Relaxed crystal structures

Ta2VN5 (P63/mmc), relaxed in r2SCAN:
{"group": "P6_3/mmc", "cell": {"a": 3.278, "c": 18.418}, "sites": [["Ta", "4f", "1/3", "2/3", 0.579], ["V", "2b", 0, 0, 0.25], ["N", "2c", "1/3", "2/3", 0.25], ["N", "4e", 0, 0, 0.1439], ["N", "4f", "1/3", "2/3", 0.0402]]}

Ta2VN5 (Pnma), relaxed in r2SCAN:
{"group": "Pnma", "cell": {"a": 9.678, "b": 3.333, "c": 10.966}, "sites": [["Ta", "4c", 0.1411, 0.25, 0.2294], ["Ta", "4c", 0.14, 0.25, 0.5418], ["V", "4c", 0.1514, 0.25, 0.8799], ["N", "4c", 0.5012, 0.25, 0.1058], ["N", "4c", 0.2276, 0.25, 0.0484], ["N", "4c", 0.2297, 0.25, 0.7231], ["N", "4c", 0.4808, 0.25, 0.6584], ["N", "4c", 0.2612, 0.25, 0.3853]]}

Ta2VN5 (P-1), relaxed in r2SCAN:
{"group": "P-1", "cell": {"a": 7.791, "b": 8.62, "c": 6.107, "alpha": 90.45, "beta": 100.54, "gamma": 105.52}, "sites": [["Ta", "2i", 0.3453, 0.6893, 0.4498], ["Ta", "2i", 0.2947, 0.7003, 0.9325], ["Ta", "2i", 0.0877, 0.3772, 0.6467], ["Ta", "2i", 0.1315, 0.9379, 0.1941], ["V", "2i", 0.2953, 0.0645, 0.7176], ["V", "2i", 0.286, 0.3323, 0.184], ["N", "2i", 0.1071, 0.1538, 0.131], ["N", "2i", 0.1276, 0.6859, 0.1917], ["N", "2i", 0.2571, 0.4545, 0.953], ["N", "2i", 0.2764, 0.9339, 0.9436], ["N", "2i", 0.103, 0.1505, 0.669], ["N", "2i", 0.1184, 0.6332, 0.6392], ["N", "2i", 0.2808, 0.4456, 0.4315], ["N", "2i", 0.2989, 0.9475, 0.4768], ["N", "2i", 0.5049, 0.2762, 0.2361], ["N", "2i", 0.4981, 0.2345, 0.7644]]}

Ta2VN4 (I-4m2), relaxed in r2SCAN:
{"group": "I-4m2", "cell": {"a": 2.916, "c": 16.681}, "sites": [["V", "2a", 0, 0, 0], ["N", "2b", 0, 0, 0.5], ["Ta", "4e", 0, 0, 0.3372], ["N", "4e", 0, 0, 0.124], ["N", "2c", 0, 0.5, 0.25]]}

Ta2VN5 (Pm), relaxed in r2SCAN:
{"group": "Pm", "cell": {"a": 2.962, "b": 2.971, "c": 97.907, "beta": 90.86}, "sites": [["Ta", "1a", 0, 0, 0], ["Ta", "1a", 0.0295, 0, 0.0587], ["Ta", "1a", 0.059, 0, 0.1178], ["Ta", "1a", 0.0885, 0, 0.177], ["Ta", "1a", 0.118, 0, 0.2361], ["Ta", "1a", 0.1475, 0, 0.2952], ["Ta", "1a", 0.177, 0, 0.3543], ["Ta", "1a", 0.2064, 0, 0.4134], ["Ta", "1a", 0.2359, 0, 0.4725], ["Ta", "1a", 0.2654, 0, 0.5316], ["Ta", "1b", 0.5152, 0.5, 0.0299], ["Ta", "1b", 0.5446, 0.5, 0.089], ["Ta", "1b", 0.5741, 0.5, 0.1481], ["Ta", "1b", 0.6036, 0.5, 0.2073], ["Ta", "1b", 0.6331, 0.5, 0.2664], ["Ta", "1b", 0.6626, 0.5, 0.3255], ["Ta", "1b", 0.6921, 0.5, 0.3846], ["Ta", "1b", 0.7215, 0.5, 0.4437], ["Ta", "1b", 0.751, 0.5, 0.5028], ["Ta", "1b", 0.7794, 0.5, 0.5615], ["V", "1a", 0, 0, 0.9111], ["V", "1a", 0.0064, 0, 0.9532], ["V", "1a", 0.3125, 0, 0.5884], ["V", "1a", 0.3243, 0, 0.6299], ["V", "1a", 0.33, 0, 0.6718], ["V", "1b", 0.4491, 0.5, 0.8898], ["V", "1b", 0.4546, 0.5, 0.9317], ["V", "1b", 0.466, 0.5, 0.9731], ["V", "1b", 0.7754, 0.5, 0.6083], ["V", "1b", 0.7784, 0.5, 0.6505], ["N", "1a", 0.0182, 0, 0.036], ["N", "1a", 0.0476, 0, 0.0951], ["N", "1a", 0.0771, 0, 0.1543], ["N", "1a", 0.1066, 0, 0.2134], ["N", "1a", 0.1361, 0, 0.2725], ["N", "1a", 0.1656, 0, 0.3316], ["N", "1a", 0.1951, 0, 0.3907], ["N", "1a", 0.2246, 0, 0.4498], ["N", "1a", 0.254, 0, 0.5089], ["N", "1a", 0.2828, 0, 0.5678], ["N", "1a", 0.2872, 0, 0.6089], ["N", "1a", 0.3044, 0, 0.6505], ["N", "1a", 0.3419, 0, 0.6926], ["N", "1a", 0.3517, 0, 0.7039], ["N", "1a", 0.5078, 0, 0.0148], ["N", "1a", 0.537, 0, 0.0739], ["N", "1a", 0.5665, 0, 0.133], ["N", "1a", 0.596, 0, 0.1921], ["N", "1a", 0.6255, 0, 0.2512], ["N", "1a", 0.655, 0, 0.3103], ["N", "1a", 0.6845, 0, 0.3695], ["N", "1a", 0.714, 0, 0.4286], ["N", "1a", 0.7434, 0, 0.4877], ["N", "1a", 0.7731, 0, 0.5467], ["N", "1a", 0.9065, 0, 0.8183], ["N", "1a", 0.9119, 0, 0.8294], ["N", "1a", 0.9487, 0, 0.8908], ["N", "1a", 0.9687, 0, 0.9321], ["N", "1a", 0.9846, 0, 0.9743], ["N", "1b", 0.388, 0.5, 0.7786], ["N", "1b", 0.3931, 0.5, 0.7897], ["N", "1b", 0.4273, 0.5, 0.8577], ["N", "1b", 0.4371, 0.5, 0.869], ["N", "1b", 0.4744, 0.5, 0.9111], ["N", "1b", 0.4922, 0.5, 0.9526], ["N", "1b", 0.4956, 0.5, 0.9938], ["N", "1b", 0.5264, 0.5, 0.0526], ["N", "1b", 0.5559, 0.5, 0.1117], ["N", "1b", 0.5854, 0.5, 0.1708], ["N", "1b", 0.6149, 0.5, 0.23], ["N", "1b", 0.6444, 0.5, 0.2891], ["N", "1b", 0.6739, 0.5, 0.3482], ["N", "1b", 0.7034, 0.5, 0.4073], ["N", "1b", 0.7328, 0.5, 0.4664], ["N", "1b", 0.7623, 0.5, 0.5255], ["N", "1b", 0.7949, 0.5, 0.5873], ["N", "1b", 0.8103, 0.5, 0.6295], ["N", "1b", 0.8304, 0.5, 0.6708], ["N", "1b", 0.8658, 0.5, 0.7321], ["N", "1b", 0.8712, 0.5, 0.7433]]}

Ta2VN5 (P21/c), relaxed in r2SCAN:
{"group": "P2_1/c", "cell": {"a": 5.339, "b": 10.251, "c": 7.613, "beta": 110.64}, "sites": [["Ta", "4e", 0.5917, 0.2517, 0.1442], ["Ta", "4e", 0.7225, 0.5588, 0.6897], ["V", "4e", 0.76, 0.5559, 0.1902], ["N", "4e", 0.4697, 0.2388, 0.8647], ["N", "4e", 0.9228, 0.1264, 0.2244], ["N", "4e", 0.8929, 0.1081, 0.7245], ["N", "4e", 0.3876, 0.0713, 0.1064], ["N", "4e", 0.3557, 0.0783, 0.5753]]}

Ta2VN5 (Cmc21), relaxed in r2SCAN:
{"group": "Cmc2_1", "cell": {"a": 3.858, "b": 9.922, "c": 10.178}, "sites": [["Ta", "4a", 0, 0.2076, 0.25], ["V", "4a", 0, 0.119, 0.5563], ["Ta", "4a", 0, 0.1426, 0.9438], ["N", "4a", 0, 0.7658, 0.2545], ["N", "4a", 0, 0.0406, 0.129], ["N", "4a", 0, 0.0515, 0.3939], ["N", "4a", 0, 0.3154, 0.0751], ["N", "4a", 0, 0.3115, 0.4301]]}

Ta2VN5 (C2/m), relaxed in r2SCAN:
{"group": "C2/m", "cell": {"a": 10.054, "b": 3.798, "c": 10.106, "beta": 88.41}, "sites": [["Ta", "4i", 0.1318, 0, 0.0598], ["Ta", "4i", 0.7941, 0, 0.261], ["V", "4i", 0.1238, 0, 0.4403], ["N", "4i", 0.6911, 0, 0.0798], ["N", "4i", 0.2277, 0, 0.2585], ["N", "4i", 0.6825, 0, 0.4364], ["N", "4i", 0.9493, 0, 0.1221], ["N", "4i", 0.9581, 0, 0.3846]]}

Ta3N5 (C2/m), no spin, relaxed in r2SCAN:
{"group": "C2/m", "cell": {"a": 10.837, "b": 3.993, "c": 9.553, "beta": 95.47}, "sites": [["Ta", "4i", 0.137, 0, 0.0357], ["Ta", "4i", 0.7573, 0, 0.2761], ["Ta", "4i", 0.0603, 0, 0.3614], ["N", "4i", 0.6915, 0, 0.0581], ["N", "4i", 0.2279, 0, 0.2502], ["N", "4i", 0.6032, 0, 0.3589], ["N", "4i", 0.9728, 0, 0.1407], ["N", "4i", 0.8926, 0, 0.4266]]}

Ta2VN5 (C2/m), relaxed in r2SCAN:
{"group": "C2/m", "cell": {"a": 10.939, "b": 3.897, "c": 9.331, "beta": 99.93}, "sites": [["Ta", "4i", 0.1397, 0, 0.0393], ["V", "4i", 0.7515, 0, 0.2865], ["Ta", "4i", 0.0657, 0, 0.3589], ["N", "4i", 0.6986, 0, 0.0686], ["N", "4i", 0.2328, 0, 0.2645], ["N", "4i", 0.6174, 0, 0.3694], ["N", "4i", 0.9838, 0, 0.1399], ["N", "4i", 0.8946, 0, 0.4127]]}

Ta2VN5 (P-1), relaxed in r2SCAN:
{"group": "P-1", "cell": {"a": 5.796, "b": 3.929, "c": 9.342, "alpha": 90.21, "beta": 99.16, "gamma": 70.37}, "sites": [["Ta", "2i", 0.2764, 0.8605, 0.0368], ["V", "2i", 0.4981, 0.2956, 0.282], ["Ta", "2i", 0.1261, 0.9326, 0.3644], ["N", "2i", 0.3933, 0.3027, 0.0684], ["N", "2i", 0.4718, 0.7538, 0.2648], ["N", "2i", 0.2285, 0.3854, 0.3619], ["N", "2i", 0.9686, 0.0233, 0.1393], ["N", "2i", 0.7889, 0.1004, 0.4139]]}

Ta2VN5 (Pbca), relaxed in r2SCAN:
{"group": "Pbca", "cell": {"a": 7.618, "b": 9.985, "c": 10.261}, "sites": [["V", "8c", 0.8761, 0.87, 0.0552], ["Ta", "8c", 0.3646, 0.8891, 0.0589], ["Ta", "8c", 0.8762, 0.9537, 0.7505], ["N", "8c", 0.1268, 0.0141, 0.7382], ["N", "8c", 0.8667, 0.7884, 0.6263], ["N", "8c", 0.38, 0.8033, 0.6081], ["N", "8c", 0.8652, 0.0566, 0.5707], ["N", "8c", 0.3887, 0.0719, 0.5792]]}

Ta2VN5 (P21/m), relaxed in r2SCAN:
{"group": "P2_1/m", "cell": {"a": 5.327, "b": 10.188, "c": 7.645, "beta": 110.72}, "sites": [["Ta", "2e", 0.5717, 0.25, 0.1291], ["Ta", "2e", 0.604, 0.25, 0.6525], ["Ta", "4f", 0.7336, 0.5612, 0.6869], ["V", "4f", 0.7489, 0.553, 0.1887], ["N", "2e", 0.4866, 0.25, 0.8647], ["N", "2e", 0.4427, 0.25, 0.363], ["N", "4f", 0.9309, 0.3783, 0.7219], ["N", "4f", 0.8836, 0.3867, 0.2271], ["N", "4f", 0.3944, 0.4299, 0.6049], ["N", "4f", 0.3485, 0.4241, 0.0779]]}

Ta2VN5 (P21/c), relaxed in r2SCAN+rVV10:
{"group": "P2_1/c", "cell": {"a": 5.329, "b": 10.208, "c": 7.602, "beta": 110.67}, "sites": [["Ta", "4e", 0.5909, 0.2521, 0.144], ["Ta", "4e", 0.7241, 0.5586, 0.6892], ["V", "4e", 0.7584, 0.5568, 0.1899], ["N", "4e", 0.4671, 0.2402, 0.864], ["N", "4e", 0.9229, 0.1269, 0.2241], ["N", "4e", 0.8922, 0.1084, 0.7252], ["N", "4e", 0.3866, 0.0711, 0.1056], ["N", "4e", 0.3554, 0.0772, 0.5757]]}

Ta2VN5 (Pnma), relaxed in r2SCAN:
{"group": "Pnma", "cell": {"a": 10.158, "b": 3.827, "c": 10.058}, "sites": [["V", "4c", 0.0642, 0.75, 0.8663], ["Ta", "4c", 0.4389, 0.75, 0.8859], ["Ta", "4c", 0.7707, 0.75, 0.9612], ["N", "4c", 0.7483, 0.75, 0.5222], ["N", "4c", 0.6237, 0.75, 0.7916], ["N", "4c", 0.8895, 0.75, 0.803], ["N", "4c", 0.5748, 0.75, 0.055], ["N", "4c", 0.927, 0.75, 0.0769]]}

Ta2VN5 (C2/m), relaxed in r2SCAN:
{"group": "C2/m", "cell": {"a": 10.244, "b": 3.845, "c": 29.709, "beta": 97.41}, "sites": [["Ta", "4i", 0.0089, 0, 0.169], ["Ta", "4i", 0.0603, 0, 0.3035], ["Ta", "4i", 0.1411, 0, 0.5209], ["Ta", "4i", 0.1631, 0, 0.4123], ["Ta", "4i", 0.1908, 0, 0.6543], ["Ta", "4i", 0.2936, 0, 0.7629], ["V", "4i", 0.1544, 0, 0.0671], ["V", "4i", 0.1751, 0, 0.9477], ["V", "4i", 0.2761, 0, 0.8649], ["N", "4i", 0.0029, 0, 0.6338], ["N", "4i", 0.0073, 0, 0.98], ["N", "4i", 0.0313, 0, 0.4584], ["N", "4i", 0.0933, 0, 0.8924], ["N", "4i", 0.128, 0, 0.7169], ["N", "4i", 0.1375, 0, 0.2367], ["N", "4i", 0.1578, 0, 0.8074], ["N", "4i", 0.1941, 0, 0.131], ["N", "4i", 0.2515, 0, 0.3507], ["N", "4i", 0.2689, 0, 0.5877], ["N", "4i", 0.3009, 0, 0.0391], ["N", "4i", 0.2975, 0, 0.474], ["N", "4i", 0.3533, 0, 0.9321], ["N", "4i", 0.3823, 0, 0.7013], ["N", "4i", 0.4247, 0, 0.8263]]}
